Relaxed structures: P63mc ZnO(11-20) on Fd-3m Si(100)

1 cell of ZnO(11-20) on 2 of Si(100), with [1-100] along [001]; the film is strained by +4.4% and −3.0% in the plane and −0.5% along its normal. The learned potential PET-MAD placed the film on the substrate, for up to three pairs of terminations. DFT then relaxed up to 6 Å on each side of the interface, with the rest of the substrate held and the rest of the film rigid, and the same atoms of each slab alone.

The strained slab of P63mc ZnO(11-20) alone (28 O and 28 Zn atoms), relaxed in r2SCAN+rVV10:
56
Lattice="3.8403 3.8403 0 -3.8403 3.8403 0 0 0 34.56" pbc="T T F"
O -1.503 1.969 6.849
O -2.081 5.232 6.851
Zn -0.026 0.879 7.088
Zn -0.988 3.755 7.085
Zn 1.875 2.555 8.401
O 0.411 3.893 8.445
Zn 1.175 5.694 8.401
O -0.162 7.157 8.445
O -1.506 1.988 10.04
O -2.1 5.236 10.039
Zn -0.073 0.615 10.074
Zn -0.729 3.801 10.074
Zn 1.842 2.516 11.651
O 0.431 3.912 11.657
Zn 1.208 5.724 11.651
O -0.185 7.136 11.657
Zn -0.084 0.595 13.257
O -1.492 1.995 13.257
Zn -0.712 3.807 13.256
O -2.11 5.218 13.257
Zn 1.836 2.515 14.865
O 0.429 3.915 14.865
Zn 1.208 5.727 14.865
O -0.19 7.138 14.865
Zn -0.084 0.595 16.474
O -1.492 1.995 16.473
Zn -0.712 3.807 16.473
O -2.11 5.218 16.473
Zn 1.836 2.515 18.082
O 0.429 3.915 18.081
Zn 1.208 5.727 18.081
O -0.19 7.138 18.082
Zn -0.084 0.595 19.69
O -1.492 1.995 19.69
Zn -0.712 3.807 19.69
O -2.11 5.218 19.69
Zn 1.836 2.515 21.299
O 0.429 3.915 21.298
Zn 1.208 5.727 21.298
O -0.19 7.138 21.298
Zn -0.084 0.595 22.907
O -1.492 1.995 22.907
Zn -0.712 3.807 22.906
O -2.11 5.218 22.907
Zn 1.842 2.538 24.486
O 0.409 3.91 24.521
Zn 1.187 5.723 24.486
O -0.184 7.157 24.521
O -1.511 1.976 26.115
O -2.089 5.24 26.116
Zn -0.051 0.637 26.157
Zn -0.75 3.777 26.158
Zn 1.889 2.803 27.472
Zn 0.929 5.677 27.476
O 0.413 3.893 27.71
O -0.165 7.155 27.709
